Relaxed surfaces of UCrSeO9 (P-1)

Miller indices refer to the conventional cell with roughly a = 6.8 Å, b = 7.0 Å, c = 8.2 Å, alpha = 89.5°, beta = 79.6°, gamma = 76.0°. A slab's termination, or an adsorbate's site, needn't be the most stable one. Unless it was free, the lattice is the bulk crystal's, which may come from another functional.

A (110) slab (4 Cr, 36 O, 4 Se and 4 U atoms), relaxed in r2SCAN+rVV10:
48
Lattice="8.3554 0 0 -1.241 8.1091 0 0 0 26.8716" pbc="T T F"
O 4.141 7.438 7.679
O -0.326 2.496 8.948
Cr 4.365 7.572 9.21
O 5.032 3.852 9.542
O 2.153 3.506 9.558
O 0.036 5.142 9.554
O 5.898 7.171 9.6
O 5.166 0.955 9.728
Se 0.518 3.585 9.741
O 3.239 6.39 9.959
O 0.376 8.076 9.99
U 4.134 2.832 10.656
U -0.552 6.957 10.985
O 0.346 3.314 11.471
O 7.663 0.78 11.606
O 3.215 1.801 11.742
Se 3.084 6.2 11.687
O 1.461 6.084 11.884
O 6.035 2.805 12.033
O 3.691 4.7 11.972
O 6.889 5.853 12.004
Cr 7.535 2.237 12.253
O 3.836 7.395 12.426
O 0.093 8.089 13.072
O 7.938 2.23 13.8
O 4.196 2.924 14.445
Cr 0.496 8.082 14.618
O 1.997 7.514 14.838
O 1.143 4.466 14.867
O 4.341 5.619 14.899
O 6.571 4.235 14.987
O 6.058 0.408 15.13
Se 4.948 4.118 15.185
O 1.609 1.43 15.265
O -0.67 7.005 15.401
U 0.228 3.362 15.887
U 3.898 7.487 16.216
O 7.656 2.243 16.881
O 4.792 3.929 16.913
O 4.107 1.255 17.144
Se -0.842 6.734 17.131
O 2.134 3.148 17.272
O -0.36 5.177 17.317
O 3 6.467 17.33
O 5.879 6.813 17.313
Cr 3.667 2.747 17.662
O 0.002 7.823 17.923
O 3.891 2.881 19.192

A (010) slab (4 Cr, 36 O, 4 Se and 4 U atoms), relaxed in r2SCAN+rVV10:
48
Lattice="6.6645 0 0 -1.4074 8.0819 0 0 0 27.9456" pbc="T T F"
O 3.726 6.49 7.592
O 0.702 6.705 7.612
O 4.815 4.111 8.349
O 0.894 0.777 8.476
Se 4.232 5.586 8.795
Cr 0.148 7.406 8.885
O 0.91 3.626 9.187
U -0.433 2.501 9.318
O 4.887 1.372 9.377
O -1.107 6.367 9.613
O 3.193 5.361 10.049
O 1.282 7.523 10.043
O 0.635 1.538 11.172
O 5.476 3.647 11.187
O 3.021 2.758 11.535
O 3.747 7.714 11.759
U 2.433 6.562 11.918
O 1.102 5.428 12.095
Cr 1.789 1.737 12.281
Se 4.399 3.433 12.41
O 2.448 0.326 12.654
O 3.88 4.899 12.905
O 4.808 2.405 13.554
O 1.243 2.474 13.599
O 2.492 6.871 14.347
O -1.073 6.94 14.392
O -0.144 4.446 15.041
O 2.695 0.937 15.292
Se -0.663 5.912 15.535
Cr 1.947 7.608 15.665
O 2.634 3.917 15.851
U 1.302 2.783 16.028
O -0.011 1.631 16.187
O 0.715 6.587 16.41
O 4.925 5.697 16.759
O 3.101 7.806 16.773
O 2.454 1.822 17.902
O 0.542 3.984 17.896
O 4.843 2.978 18.333
U 4.169 6.844 18.627
O -1.152 7.973 18.569
O 2.826 5.719 18.759
Cr 3.587 1.939 19.061
Se -0.496 3.759 19.15
O 4.249 0.486 19.47
O 5.585 5.233 19.597
O 3.034 2.639 20.334
O 0.01 2.855 20.354

A (110) slab (6 Cr, 54 O, 6 Se and 6 U atoms), relaxed in r2SCAN+rVV10 with the first 28 atoms held:
72
Lattice="8.3554 0 0 -1.241 8.1091 0 0 0 32.2121" pbc="T T F"
O 3.731 7.388 12.552
O 1.48 0.008 13.05
O 7.792 2.201 13.821
O 4.301 2.93 14.319
Cr 1.76 0.026 14.629
O 1.107 4.447 14.679
O 6.553 4.381 14.996
O 4.18 5.577 14.993
O 1.967 7.52 14.986
Se 4.938 4.135 15.143
O 1.612 1.509 15.224
O -0.723 7.107 15.35
O 6.026 0.394 15.352
U 0.205 3.418 15.786
U 3.878 7.453 16.427
O 7.653 2.368 16.861
O 4.806 3.764 16.863
O 3.712 1.253 16.988
Se -0.855 6.736 17.07
O 2.117 3.351 17.226
O -0.096 5.294 17.219
O 5.886 6.49 17.216
O 2.977 6.424 17.533
Cr 3.565 2.736 17.583
O -0.218 7.941 17.893
O 5.887 0.561 18.391
O 3.844 2.754 19.162
O 0.353 3.483 19.66
O 4.158 7.399 7.715
O -0.33 2.438 8.998
Cr 4.38 7.568 9.244
O 2.13 3.529 9.549
O 5.003 3.884 9.466
O -0.042 5.086 9.609
O 5.904 7.147 9.648
O 5.202 0.97 9.724
Se 0.5 3.549 9.775
O 3.234 6.43 10.018
O 0.384 8.024 10.013
U 4.132 2.856 10.594
U -0.541 6.929 11.037
O 0.383 3.238 11.508
O 7.65 0.72 11.655
O 3.233 1.818 11.687
Se 3.068 6.188 11.74
O 6.051 2.804 11.922
O 1.448 5.985 11.889
O 3.748 4.71 11.97
O 6.901 5.858 12.094
Cr 7.512 2.198 12.247
Cr 6.168 0.564 19.965
O 5.538 5.013 20.118
O 0.335 6.162 20.243
O 2.636 4.886 20.323
O 6.388 8.067 20.29
O 2.091 0.944 20.525
Se 1.015 4.683 20.472
O 6.03 2.042 20.558
O 3.701 7.633 20.704
U 4.625 3.942 21.175
U -0.048 8.015 21.618
O 3.7 2.848 22.199
O 0.849 4.441 22.194
Se 3.584 7.322 22.437
O 0.123 1.792 22.488
O 6.535 3.724 22.564
O 4.125 5.785 22.603
O -0.919 6.987 22.746
O 1.953 7.342 22.663
Cr -0.297 3.303 22.969
O 5.655 0.324 23.214
O -0.075 3.472 24.497
